Relaxed crystal structures

AuIn2AsTe2 (C222), relaxed in r2SCAN+rVV10:
{"group": "C222", "cell": {"a": 6.216, "b": 19.693, "c": 6.181}, "sites": [["Au", "4g", 0, 0.0726, 0], ["In", "4g", 0, 0.3285, 0], ["In", "4h", 0, 0.1765, 0.5], ["As", "4k", 0.25, 0.25, 0.7597], ["Te", "8l", 0.2883, 0.0843, 0.2959]]}

AuInTe2 (P-42m), relaxed in r2SCAN+rVV10:
{"group": "P-42m", "cell": {"a": 6.325, "c": 13.26}, "sites": [["Au", "2g", 0, 0, 0.1077], ["Au", "1b", 0.5, 0.5, 0.5], ["Au", "1c", 0, 0, 0.5], ["In", "4m", 0, 0.5, 0.2541], ["Te", "4n", 0.2876, 0.2876, 0.1234], ["Te", "4n", 0.2485, 0.2485, 0.6154]]}

CuAuIn2Te4 (P-421m), relaxed in r2SCAN+rVV10:
{"group": "P-42_1m", "cell": {"a": 6.238, "c": 12.814}, "sites": [["Au", "2c", 0, 0.5, 0.0962], ["Cu", "2c", 0, 0.5, 0.5066], ["In", "4d", 0, 0, 0.2593], ["Te", "4e", 0.2898, 0.7898, 0.1225], ["Te", "4e", 0.2553, 0.7553, 0.6036]]}

CuAuIn2Se4 (P-42m), relaxed in r2SCAN+rVV10:
{"group": "P-42m", "cell": {"a": 5.811, "c": 12.255}, "sites": [["Au", "2g", 0, 0, 0.1169], ["Cu", "1b", 0.5, 0.5, 0.5], ["Cu", "1c", 0, 0, 0.5], ["In", "4m", 0, 0.5, 0.2645], ["Se", "4n", 0.2936, 0.2936, 0.1322], ["Se", "4n", 0.2488, 0.2488, 0.6026]]}

AgAuIn2Te4 (P21), relaxed in r2SCAN+rVV10:
{"group": "P2_1", "cell": {"a": 9.068, "b": 7.465, "c": 7.817, "beta": 89.95}, "sites": [["In", "2a", 0.1329, 0, 0.0777], ["In", "2a", 0.3733, -0.0015, 0.584], ["Au", "2a", 0.6528, 1.0328, 0.1111], ["Ag", "2a", 0.8732, 0.0091, 0.5936], ["Te", "2a", 0.1279, 0.3788, 0.0758], ["Te", "2a", 0.3707, 0.3766, 0.5786], ["Te", "2a", 0.6041, 0.383, 0.0746], ["Te", "2a", 0.881, 0.3783, 0.5824]]}
